Relaxed structures: Ti3Cu on amorphous ZrO2

The learned potential PET-MAD made the oxide and the electrode by melting and quenching. DFT then relaxed the atoms toward forces of 0.1 eV/Å.

A periodic stack of oxide and electrode (Cu19O84Ti56Zr42), relaxed in r2SCAN:
201
Lattice="10.5 0 0 0 10.5 0 0 0 24.966" pbc="T T T"
Zr 3.904 9.232 0.018
O 6.605 5.155 0.056
Zr 1.029 6.014 0.243
O 3.213 7.183 0.313
Zr 9.297 9.248 0.714
Zr 9.907 2.368 0.828
O 3.352 0.452 1.025
Zr 6.706 1.015 1.043
O 7.98 7.509 0.958
O 0.356 4.251 1.062
O 0.137 0.429 1.224
O 5.203 2.664 1.212
O 0.186 7.684 1.171
O 7.956 2.765 1.513
O 5.165 8.429 1.544
O 4.741 5.461 1.82
O 2.567 2.744 1.907
Zr 6.594 4.358 1.936
O 7.695 9.829 1.855
O 2.492 8.795 2.126
O 1.935 5.972 2.205
Zr 1.804 0.166 2.374
Zr 3.748 7.166 2.586
Zr 6.907 8.019 2.636
O 5.787 0.798 2.915
O 10.446 2.558 3.02
Zr 1.298 4.127 2.998
O 7.385 5.896 2.964
Zr 4.306 2.393 3.186
Zr 0.772 7.564 3.256
O 9.12 7.831 3.533
O 0.553 9.63 3.626
O 5.897 3.644 3.759
O 2.907 0.942 3.899
O 0.045 5.632 3.943
O 5.29 7.41 3.868
O 8.541 0.599 4.018
O 2.979 3.882 4.197
O 2.54 7.367 4.347
Zr 8.61 6.045 4.631
Zr 6.601 0.413 4.813
Zr 9.503 2.227 4.866
O 7.21 8.838 4.859
Zr 9.367 9.408 4.911
O 5.002 1.808 5.212
O 8.598 4.036 5.187
O 0.616 3.305 5.699
O 0.358 8.111 5.709
O 6.632 5.668 5.769
Zr 3.373 0.519 5.853
O 7.542 1.892 5.933
Zr 6.286 3.567 5.883
O 5.036 9.791 5.916
Zr 5.301 7.504 5.97
O 10.223 0.717 6.205
Zr 2.517 4.172 6.204
O 3.794 5.973 6.333
Zr 2.267 7.428 6.499
O 2.521 2.094 6.808
O 2.356 9.539 6.826
Ti 9.81 4.375 6.946
O 1.05 5.624 6.87
O 4.52 3.693 7.028
Ti 7.655 8.776 7.036
Ti 10.018 7.091 7.252
Ti 8.414 0.888 7.518
Ti 7.439 6.059 7.516
Ti 0.403 9.733 7.472
Ti 0.692 2.065 7.614
Ti 5.554 10.342 7.795
Ti 4.282 5.288 8.227
Ti 3.785 2.286 8.412
Cu 7.792 3.694 8.561
Ti 3.194 9.509 8.71
Ti 1.42 5.216 8.894
Ti 5.76 7.879 8.947
Cu 1.043 7.892 9.104
Ti 8.956 8.961 9.332
Cu 6.164 2.195 9.524
Cu 10.046 3.365 9.601
Ti 9.211 5.846 9.606
Cu 6.31 5.424 9.706
Ti 0.56 0.388 9.938
Cu 8.535 1.496 10.021
Ti 6.729 10.306 10.255
Ti 3.104 6.83 10.388
Ti 1.83 2.831 10.674
Ti 3.966 0.891 10.769
Ti 4.46 3.838 10.835
Cu 4.721 8.857 10.972
Cu 2.236 9.179 11.062
Ti 7.732 7.516 11.248
Ti 7.646 4.071 11.328
Ti 0.063 7.797 11.3
Cu 2.311 5.11 11.91
Ti 5.362 6.232 11.897
Ti 9.953 2.166 12.041
Ti 10.207 5.116 12.111
Ti 8.951 9.889 12.084
Ti 6.861 1.56 12.242
Ti 1.66 0.598 12.623
Cu 3.379 2.897 12.846
Ti 6.387 9.328 12.962
Ti 3.569 8.327 13.124
Ti 4.327 0.681 13.333
Ti 5.88 3.669 13.536
Ti 7.55 5.882 13.557
Cu 9.351 7.504 13.645
Ti 1.377 7.045 13.737
Ti 1.153 3.55 13.885
Ti 8.75 3.563 13.972
Ti 3.645 5.302 14.024
Cu 0.112 9.479 14.089
Ti 8.692 0.934 14.338
Cu 5.652 7.161 14.584
Cu 0.472 1.355 14.854
Ti 6.28 1.059 14.951
Cu 2.756 1.926 15.042
Cu 4.878 9.388 15.114
Ti 10.328 5.457 15.308
Ti 2.364 9.833 15.282
Ti 8.035 8.951 15.358
Cu 4.586 3.157 15.596
Ti 3.113 7.252 15.874
Ti 7.293 3.505 16.341
Ti 7.949 6.252 16.38
Ti 0.334 7.903 16.39
Ti 5.188 5.55 16.482
Cu 10.194 10.272 16.493
Ti 2.135 4.636 16.598
Ti 10.152 3.108 16.762
Ti 4.402 0.734 16.921
Ti 5.823 8.313 17.021
Ti 8.182 0.949 17.135
Ti 1.69 1.151 17.247
Cu 2.793 9.036 17.726
O 6.683 3.14 18.07
Ti 8.525 8.519 18.081
O 4.728 5.05 18.327
O 8.338 6.581 18.305
O 0.037 7.722 18.356
O 3.234 2.088 18.508
Zr 10.256 5.624 18.501
O 1.853 4.924 18.571
O 5.221 0.667 18.712
O 10.274 3.344 18.743
O 6.615 8.442 18.852
Zr 3.275 6.461 18.984
O 8.057 1.288 19.115
Zr 6.459 6.237 19.071
O 1.169 0.859 19.179
Zr 4.961 3.081 19.155
Zr 8.293 3.303 19.389
Zr 0.578 9.395 19.465
Zr 1.683 2.951 19.707
Zr 3.384 0.195 19.788
O 8.871 9.461 19.781
Zr 6.795 10.384 19.785
O 6.506 4.438 20.213
O 4.911 6.963 20.189
O 9.33 5.139 20.328
O 3.52 3.962 20.442
O 5.683 2.093 20.895
O 2.518 6.465 20.969
O 2.023 9.601 21.03
O 5.015 9.852 21.102
O 2.521 1.575 21.182
O 0.026 8.047 21.218
O 8.508 2.934 21.457
O 1.015 3.854 21.576
Zr 8.883 9.006 21.844
O 7.379 0.072 21.882
O 7.347 7.675 21.869
Zr 5.288 7.76 21.969
O 10.068 0.308 22.224
Zr 6.136 3.878 22.189
Zr 2.798 4.706 22.225
Zr 9.627 4.579 22.308
Zr 1.785 7.922 22.295
Zr 5.277 0.928 22.628
O 4.791 5.514 22.571
O 7.638 5.115 22.668
Zr 1.576 0.591 22.751
Zr 8.568 1.534 22.923
O 3.707 8.398 22.974
O 4.333 2.922 23.066
O 1.557 6.121 23.235
O 6.701 2.249 23.438
O 3.52 0.511 23.537
O 9.568 3.063 23.84
O 8.912 8.607 23.835
O 1.436 9.31 23.772
O 9.699 5.884 23.992
O 5.784 7.432 24.002
Zr 7.773 6.725 24.06
O 1.432 1.969 24.257
O 2.984 4.511 24.507
O 5.717 10.465 24.552
Zr 4.627 5.824 24.76
O 8.562 0.76 24.869
Zr 3.286 2.366 24.904

A periodic stack of oxide and electrode (Cu19O84Ti56Zr42), relaxed in r2SCAN:
201
Lattice="10.5 0 0 0 10.5 0 0 0 24.8389" pbc="T T T"
O 7.989 7.114 0.009
O 3.345 2.309 0.18
Zr 6.808 0.773 0.297
Zr 6.794 5.358 0.433
Zr 1.704 3.676 0.535
Zr 1.564 8.618 0.819
O 2.798 6.932 0.917
Zr 8.926 8.826 0.978
O 2.505 10.417 1.126
O 0.524 2.107 1.156
O 10.495 7.2 1.314
Zr 9.088 3 1.419
O 0.087 4.699 1.411
O 4.994 0.742 1.537
O 5.323 4.668 1.848
O 0.018 9.795 1.811
O 7.647 10.214 1.82
O 7.112 2.349 1.902
Zr 4.291 2.547 2.237
O 8.166 4.813 2.291
O 2.666 3.873 2.383
Zr 3.859 6.199 2.486
O 8.323 7.566 2.626
Zr 0.924 0.844 2.767
Zr 9.841 6.109 2.913
O 2.48 8.62 2.854
Zr 4.103 9.848 2.95
O 5.042 7.736 3.015
O 9.428 1.748 3.168
O 3.054 1.163 3.308
Zr 6.529 4.287 3.628
Zr 7.391 1.026 3.707
O 2.209 6.187 3.707
O 5.456 2.394 3.904
O 5.888 10.005 3.923
Zr 7.049 8.201 4.075
O 4.34 4.944 4.213
O 10.417 4.737 4.344
O 8.379 9.821 4.35
O 1.141 2.386 4.426
O 6.777 6.106 4.419
O 0.035 7.483 4.379
Zr 2.205 4.248 4.617
O 0.976 10.157 4.608
O 7.725 2.938 4.769
Zr 2.053 8.045 4.776
O 3.547 9.645 5.087
Zr 9.759 2.863 5.301
Zr 2.491 0.97 5.68
O 3.38 2.868 5.74
Zr 9.835 9.414 5.75
Zr 5.196 6.086 5.833
O 8.492 7.662 5.828
O 6.737 0.842 5.856
O 5.941 8.104 5.917
Zr 5.633 2.716 6.071
O 3.35 7.023 6.072
Zr 10.093 6.28 6.207
Ti 5.359 10.035 6.187
O 9.399 0.978 6.257
O 1.51 5.066 6.432
O 0.933 8.035 6.647
O 9.377 4.396 6.692
O 4.582 4.512 7.069
Ti 7.327 7.702 7.408
Ti 7.808 0.729 7.545
Ti 2.331 6.494 7.658
Ti 0.187 1.149 7.807
Ti 3.345 3.142 7.821
Ti 0.552 3.894 7.938
Cu 4.817 1.056 8.164
Ti 8.224 4.748 8.278
Ti 0.914 9.003 8.397
Cu 2.581 0.555 8.568
Ti 5.621 4.964 8.65
Cu 8.901 9.238 8.72
Cu 6.253 9.61 8.731
Cu 9.914 6.735 8.89
Ti 3.731 8.731 9.248
Cu 9.178 2.511 9.258
Ti 6.615 2.433 9.364
Cu 2.349 4.736 9.642
Ti 7.749 7.174 10.222
Ti 1.36 2.34 10.287
Ti 1.673 7.197 10.409
Ti 4.333 3.245 10.485
Ti 10.188 4.621 10.478
Ti 9.853 0.411 10.624
Ti 4.407 6.236 10.648
Ti 4.521 0.458 10.783
Cu 10.01 8.373 10.821
Cu 5.788 8.603 10.913
Ti 7.507 10.484 10.874
Ti 7.137 4.601 11.046
Ti 1.929 9.998 10.974
Cu 8.615 2.574 11.537
Ti 2.144 5.115 12.239
Ti 3.63 8.134 12.155
Ti 6.092 2.074 12.437
Ti 3.085 2.288 12.514
Ti 9.229 6.101 12.528
Ti 6.446 6.96 12.811
Cu 0.891 0.719 12.874
Ti 4.929 4.566 12.864
Ti 0.21 3.156 12.979
Ti 8.638 8.648 12.981
Ti 1.096 7.993 13.135
Ti 6.232 10.032 13.254
Ti 8.796 0.799 13.456
Ti 3.512 10.311 13.626
Ti 8.076 3.841 13.934
Ti 2.658 4.01 14.54
Ti 3.928 6.528 14.452
Cu 4.589 2.013 14.626
Cu 0.271 9.874 14.742
Ti 10.254 5.051 14.96
Ti 7.768 6.354 15.111
Cu 10.103 7.587 15.14
Cu 2.694 8.638 15.122
Ti 1.926 1.289 15.236
Ti 6.946 1.296 15.398
Ti 5.802 8.482 15.383
Ti 5.624 4.251 15.459
Ti 9.86 2.279 15.582
Ti 8.456 9.373 15.819
Cu 1.716 6.482 15.931
Ti 4.069 0.04 16.551
Cu 3.662 2.66 16.755
Cu 3.582 5.163 16.808
Ti 8.096 4.035 16.866
Ti 1.371 3.945 16.975
Ti 1.394 9.014 17.179
O 5.17 9.007 17.2
Ti 3.791 7.606 17.329
Ti 9.865 6.313 17.496
Ti 6.093 2.192 17.603
O 8.672 9.56 17.719
Cu 5.722 4.902 17.823
Ti 8.653 1.091 17.91
Ti 1.52 1.347 18.079
O 0.643 5.082 18.394
O 0.162 7.857 18.49
Zr 6.706 9.273 18.591
O 8.004 2.815 18.752
O 8.722 5.404 18.878
Zr 9.995 3.565 19.187
Zr 1.86 6.584 19.223
Zr 3.715 3.243 19.343
O 4.026 7.466 19.26
O 10.457 1.369 19.361
O 5.551 1.974 19.431
Zr 10.072 9.706 19.369
O 6.99 7.597 19.664
O 8.104 0.102 19.828
O 2.702 1.361 19.779
O 4.985 9.96 19.828
O 5.511 4.957 19.897
Zr 2.947 9.497 19.887
O 2.562 4.75 20.138
Zr 6.769 3.455 20.368
O 0.337 6.226 20.803
Zr 8.544 6.523 20.761
Zr 5.128 6.746 20.855
O 2.292 7.787 20.969
O 9.311 8.619 21.135
O 1.051 9.962 21.078
O 0.193 3.371 21.158
Zr 1.29 1.533 21.34
Zr 5.271 0.813 21.382
O 8.274 4.446 21.392
O 4.93 2.933 21.458
O 7.503 1.945 21.768
Zr 8.444 0.036 21.876
Zr 1.655 4.827 21.957
O 6.884 6.736 22.02
O 6.552 9.841 22.047
O 3.458 0.38 22.193
O 3.874 5.501 22.194
Zr 0.598 8.051 22.157
O 2.398 2.917 22.383
O 10.011 1.275 22.495
O 4.71 7.964 22.451
O 9.413 6.652 22.662
Zr 9.065 3.14 22.836
O 1.436 6.464 23.309
Zr 4.342 3.392 23.364
Zr 6.521 8.205 23.497
O 5.372 1.438 23.647
O 0.359 4.14 23.659
Zr 3.546 6.846 23.769
O 2.664 8.825 23.916
O 6.05 4.141 23.961
O 7.996 9.75 24.087
O 10.495 8.578 24.154
Zr 3.761 0.15 24.319
O 3.118 4.759 24.403
Zr 9.999 6.063 24.394
O 8.57 4.508 24.502
O 8.454 1.991 24.564
O 5.414 6.761 24.71
O 5.401 9.528 24.659

A periodic stack of oxide and electrode (Cu19O84Ti56Zr42), relaxed in r2SCAN:
201
Lattice="10.5 0 0 0 10.5 0 0 0 25.1639" pbc="T T T"
O 2.778 2.151 0.14
Zr 7.412 9.513 0.143
Zr 3.771 4.096 0.153
Zr 7.316 2.278 0.317
O 5.447 5.423 0.305
O 9.318 3.253 0.362
O 1.439 8.125 0.615
O 0.733 0.747 0.989
O 8.442 0.705 0.983
O 9.436 8.938 0.994
O 5.888 0.344 1.141
O 2.68 5.553 1.051
O 7.762 6.157 1.236
O 3.319 10.408 1.504
O 10.476 5.871 1.637
O 1.106 3.333 1.809
Zr 5.768 6.737 1.85
O 4.381 8.171 1.903
O 7.007 8.485 1.973
O 7.182 3.2 2.098
Zr 2.429 1.683 2.271
O 3.835 3.474 2.288
Zr 9.453 3.958 2.326
Zr 9.087 7.282 2.416
Zr 2.224 8.757 2.366
Zr 9.808 0.133 2.504
Zr 5.232 9.84 2.917
Zr 2.123 4.899 2.963
O 0.175 8.588 3.171
O 9.734 2.127 3.301
Zr 5.59 2.578 3.339
O 2.234 6.918 3.28
O 1.433 0.195 3.354
O 8.527 5.349 3.416
O 4.083 1.079 3.557
O 5.714 6.209 3.715
O 6.573 0.878 3.809
O 0.327 4.514 4.042
O 3.449 9.14 4.147
O 8.975 10.191 4.278
O 2.188 2.529 4.393
O 8.681 7.526 4.566
O 6.16 8.998 4.597
O 2.965 5.146 4.891
Zr 0.217 2.645 5.128
O 5.362 3.293 5.069
Zr 2.626 0.361 5.157
Zr 9.411 5.636 5.255
Zr 2.71 7.222 5.255
Zr 6.36 7.128 5.391
Zr 10.229 8.845 5.42
Zr 7.35 10.413 5.533
O 0.642 6.788 5.698
O 0.654 0.816 5.921
O 8.971 3.558 5.858
O 4.504 7.346 6.147
O 1.843 9.066 6.05
Zr 3.379 3.634 6.225
O 7.479 5.594 6.201
O 3.464 1.533 6.624
O 6.924 1.454 6.647
Zr 6.826 3.495 6.77
O 1.164 3.621 6.849
O 9.068 10.019 6.762
O 5.021 4.57 7.102
Ti 0.459 6.58 7.694
Ti 10.353 0.779 7.76
Ti 9.677 3.751 7.804
Ti 8.16 6.044 8.03
Ti 4.39 8.007 7.964
Ti 1.599 9.011 8.078
Ti 9.256 8.738 8.248
Cu 6.799 8.123 8.262
Ti 3.224 1.216 8.55
Cu 7.934 1.63 8.63
Ti 1.632 3.735 8.786
Ti 5.182 5.146 8.86
Cu 5.572 2.407 9.311
Ti 5.88 10.286 9.302
Ti 2.745 6.515 9.534
Ti 7.609 4.042 9.784
Ti 10.185 5.193 10.012
Cu 3.67 3.616 10.13
Ti 1.057 0.192 10.232
Ti 3.287 9.292 10.201
Ti 9.806 2.396 10.331
Ti 8.136 7.426 10.483
Ti 5.306 7.563 10.465
Ti 0.443 7.93 10.482
Ti 8.948 10.199 10.546
Cu 7.098 1.53 10.988
Cu 1.752 2.548 11.047
Ti 4.089 1.174 11.233
Cu 1.878 5.057 11.441
Cu 5.663 3.468 11.573
Cu 6.622 5.65 11.625
Cu 4.238 5.431 11.713
Ti 6.554 9.538 11.829
Cu 8.94 5.357 12.089
Cu 2.725 7.373 12.099
Cu 1.889 9.653 12.533
Ti 8.099 3.247 12.751
Cu 4.25 9.491 12.812
Cu 8.399 0.761 12.951
Ti 0.642 1.28 13.035
Ti 3.35 3.195 12.991
Ti 0.347 3.865 13.05
Ti 9.941 9.173 13.048
Ti 0.342 6.527 13.338
Ti 7.87 7.289 13.276
Ti 5.762 1.759 13.397
Ti 5.044 7.24 13.366
Ti 2.792 5.394 14.025
Ti 5.776 4.548 14.077
Ti 6.553 9.698 14.28
Ti 3.433 0.779 14.369
Ti 1.921 8.064 14.665
Ti 8.766 4.979 15.048
Ti 9.587 2.362 15.161
Cu 8.839 10.396 15.242
Cu 7.133 2.591 15.3
Ti 0.86 0.034 15.368
Ti 1.637 2.729 15.362
Ti 9.531 7.599 15.487
Ti 6.605 6.648 15.582
Ti 4.377 8.847 15.679
Cu 4.064 6.187 15.935
Ti 1.046 5.634 16.21
Ti 5.591 0.71 16.354
Ti 4.232 3.073 16.37
Ti 7.265 9.073 16.806
Ti 2.898 0.455 17.103
Ti 6.555 4.274 17.112
Ti 8.204 1.287 17.434
Ti 2.198 8.176 17.442
Ti 10.003 9.156 17.472
Cu 5.545 7.123 17.603
Ti 0.415 1.571 17.708
Ti 9.359 3.787 17.653
O 4.395 1.515 17.845
O 1.905 6.303 17.995
Ti 8.152 6.776 17.975
O 6.64 0.175 18.257
O 4.958 3.937 18.334
O 7.578 2.981 18.419
O 2.764 9.623 18.701
Zr 3.693 5.507 18.829
Zr 4.859 9.456 18.77
O 4.43 7.462 19.278
O 9.513 8.198 19.268
Zr 5.824 2.241 19.418
O 9.762 4.718 19.371
O 1.462 1.438 19.538
Zr 0.39 6.637 19.515
O 7.335 6.004 19.671
Zr 8.02 9.659 19.681
Zr 0.895 9.722 19.852
Zr 0.578 3.266 20.188
O 1.867 4.951 20.165
O 4.723 0.434 20.282
Zr 5.93 7.167 20.739
O 1.548 7.878 20.678
O 7.239 0.77 20.908
O 4.425 2.906 20.854
O 4.369 5.625 20.878
Zr 8.297 4.813 20.997
Zr 3.025 1.407 21.103
O 6.817 3.411 21.087
O 9.706 10.202 21.056
O 9.732 6.371 21.353
O 9.516 2.953 21.476
O 2.078 10.207 21.521
O 7.426 8.569 21.568
O 1.934 2.95 21.836
O 4.54 8.426 21.917
Zr 2.907 4.837 22.029
Zr 5.837 10.073 21.99
Zr 8.953 1.066 22.306
O 7.305 6.034 22.358
Zr 2.56 8.441 22.482
Zr 5.732 2.835 22.717
O 4.435 1.114 22.782
Zr 8.96 7.685 22.77
O 2.477 6.465 23.176
O 4.31 4.159 23.316
O 7.213 1.244 23.441
O 0.49 8.109 23.376
O 0.113 1.205 23.608
O 8.961 9.73 23.666
O 7.228 3.749 23.904
O 2.54 9.811 24.047
O 9.524 6.066 24.146
O 5.651 9.67 24.076
O 1.602 4.315 24.243
O 7.454 7.727 24.281
Zr 7.448 5.664 24.487
Zr 0.381 9.758 24.637
Zr 4.248 0.448 24.865
Zr 0.705 2.632 24.918
Zr 0.974 6.317 24.85
O 5.277 2.427 24.98

A periodic stack of oxide and electrode (Cu19O84Ti56Zr42), relaxed in r2SCAN:
201
Lattice="10.5 0 0 0 10.5 0 0 0 25.0444" pbc="T T T"
Zr 8.02 5.263 0.041
Zr 0.289 7.508 0.026
O 6.212 3.929 0.074
Zr 7.364 8.682 0.068
O 8.177 0.115 0.208
Zr 6.882 1.803 0.221
O 8.777 3.178 0.258
O 2.706 5.913 0.315
Zr 3.958 10.124 0.298
Zr 4.726 5.32 0.477
O 10.486 1.414 1.01
O 8.627 7.343 1.101
O 2.718 1.012 1.247
O 0.087 9.248 1.373
O 5.274 1.176 1.524
O 0.658 3.87 1.477
O 3.697 3.921 1.534
O 6.078 9.088 1.686
O 3.358 8.988 1.843
O 0.564 6.737 1.93
O 8.113 4.776 2.067
Zr 1.994 5.272 2.136
O 5.476 6.33 2.064
O 7.613 1.879 2.261
Zr 9.33 3.006 2.317
Zr 1.129 0.297 2.412
Zr 3.898 2.247 2.683
Zr 9.67 7.918 3.039
Zr 6.745 0.097 3.066
Zr 4.556 8.031 3.128
O 8.551 9.677 3.269
Zr 6.76 5.389 3.426
O 3.112 6.5 3.436
O 10.326 1.521 3.58
O 5.298 3.819 3.72
O 2.36 1.402 3.765
O 2.546 4.002 3.838
O 10.184 4.093 3.923
O 0.529 9.434 4.018
O 8.102 6.838 4.084
O 5.125 1.21 4.159
O 5.964 9.127 4.329
O 5.497 6.542 4.725
O 0.117 6.943 4.69
O 3.388 9.018 4.668
Zr 1.114 2.867 4.786
O 7.718 4.139 4.783
O 7.716 1.113 4.879
Zr 3.848 5.143 5.014
Zr 9.463 0.102 5.082
Zr 6.36 2.639 5.173
Zr 9.382 5.412 5.439
Zr 1.688 8.184 5.423
Zr 6.859 7.87 5.843
O 8.572 8.986 5.902
Zr 4.235 10.468 5.944
O 0.583 4.407 6.228
O 2.805 6.527 6.163
O 0.102 1.662 6.264
O 5.24 4.106 6.308
O 7.697 6.094 6.712
O 5.582 1.614 6.796
O 5.36 8.981 6.919
Ti 1.672 1.015 7.32
Cu 9.993 8.655 7.281
Ti 3.893 3.04 7.448
Ti 5.946 5.437 7.536
Ti 4.053 7.437 7.539
Ti 1.86 5.234 7.557
Ti 10.309 3.276 7.718
Ti 2.02 9.175 8.25
Ti 8.688 5.689 8.427
Ti 6.306 1.656 8.584
Cu 3.741 0.609 8.82
Ti 5.815 9.435 8.803
Ti 10.119 0.15 8.974
Cu 8.265 8.637 9.124
Cu 8.482 2.907 9.33
Ti 0.379 7.485 9.308
Ti 1.813 2.818 9.436
Ti 3.87 4.947 9.533
Cu 2.752 7.092 9.818
Ti 6.593 4.38 9.98
Cu 7.845 0.401 10.054
Ti 5.957 6.934 10.062
Ti 0.207 4.833 10.219
Ti 4.403 2.49 10.322
Cu 3.881 9.094 10.337
Ti 1.854 0.307 10.604
Ti 8.739 6.955 10.798
Cu 5.373 0.345 11.064
Ti 9.949 2.015 11.069
Cu 9.803 9.375 11.152
Cu 6.985 2.252 11.56
Ti 6.972 9.005 11.69
Ti 2.359 5.548 11.918
Ti 1.529 8.414 11.939
Ti 2.376 2.601 12.085
Ti 8.479 4.327 12.106
Ti 5.009 4.881 12.136
Cu 8.472 0.458 12.435
Ti 4.5 7.659 12.374
Cu 4.842 2.234 12.788
Ti 7.085 6.593 12.844
Cu 0.494 0.423 12.869
Ti 0.343 3.993 12.899
Ti 3.505 10.363 12.905
Ti 10.264 6.629 12.973
Ti 9.014 9.053 13.946
Ti 6.488 0.76 14.024
Ti 8.98 2.293 14.102
Ti 6.524 3.641 14.103
Ti 3.409 4.124 14.247
Ti 2.513 7.075 14.169
Ti 6.215 8.739 14.38
Ti 1.365 2.078 14.689
Ti 5.418 6.243 14.907
Ti 1.301 9.469 14.874
Ti 8.776 4.976 14.983
Ti 3.92 1.486 15.089
Ti 1.067 4.872 15.42
Cu 0.02 7.178 15.445
Ti 3.901 9.155 15.486
Cu 9.93 0.575 15.796
Cu 8.007 7.351 15.869
Cu 5.027 3.5 16.243
Cu 7.731 9.949 16.171
Ti 7.482 2.248 16.396
Cu 3.61 5.787 16.41
Ti 10.265 2.878 16.917
Ti 2.342 0.511 17.117
Ti 2.624 3.402 17.06
Ti 2.129 7.798 17.055
Ti 5.283 0.545 17.16
Ti 6.744 5.178 17.152
Ti 10.006 8.931 17.174
Ti 5.841 8.112 17.265
Ti 9.91 5.696 17.604
O 1.22 2.159 18.198
O 6.607 1.797 18.454
O 3.748 0.77 18.55
O 8.239 5.422 18.61
O 5.855 9.752 18.562
O 5.846 4.693 18.939
O 3.057 4.043 18.97
O 2.73 7.445 19.044
Zr 7.826 10.454 18.968
Zr 8.031 3.383 19.052
O 5.278 7.443 19.136
O 9.957 9.532 19.067
O 0.391 5.882 19.268
Zr 4.802 2.706 19.514
Zr 3.968 9.292 19.456
Zr 0.79 0.59 19.594
Zr 0.934 3.887 19.684
Zr 0.802 7.835 19.7
O 9.21 1.444 19.775
Zr 4.147 5.788 19.777
Zr 7.191 6.718 19.809
O 7.787 8.611 19.996
O 2.165 9.726 20.549
O 9.37 3.869 20.62
O 1.491 2.137 20.882
O 6.779 3.009 20.861
O 4.388 1.305 20.968
O 7.288 0.267 21.153
O 4.229 4.043 21.163
O 5.888 6.086 21.267
O 8.693 6.758 21.38
O 4.723 9.091 21.486
O 1.15 4.981 21.594
O 3.335 6.91 21.635
O 0.234 8.575 21.569
Zr 8.606 1.999 21.759
Zr 8.719 8.935 21.863
Zr 9.629 5.171 22.198
Zr 5.593 0.384 22.359
Zr 2.746 1.967 22.548
O 9.434 0.288 22.585
Zr 5.879 3.851 22.564
Zr 2.383 8.787 22.554
Zr 5.323 7.397 22.774
O 9.832 3.148 22.93
Zr 2.524 5.515 23.004
O 6.916 8.728 22.981
O 7.7 4.792 23.06
O 3.343 0.115 23.224
O 7.116 1.989 23.206
O 4.662 2.36 23.291
O 1.362 7.053 23.362
O 4.59 5.399 23.453
O 1.089 1.351 23.731
O 2.184 3.625 23.709
O 3.96 8.271 24.011
O 9.291 8.532 23.99
O 9.944 5.56 24.324
O 1.359 9.268 24.312
O 5.76 0.027 24.411
Zr 10.206 10.479 24.506
Zr 0.397 3.036 24.63
O 6.452 6.755 24.624
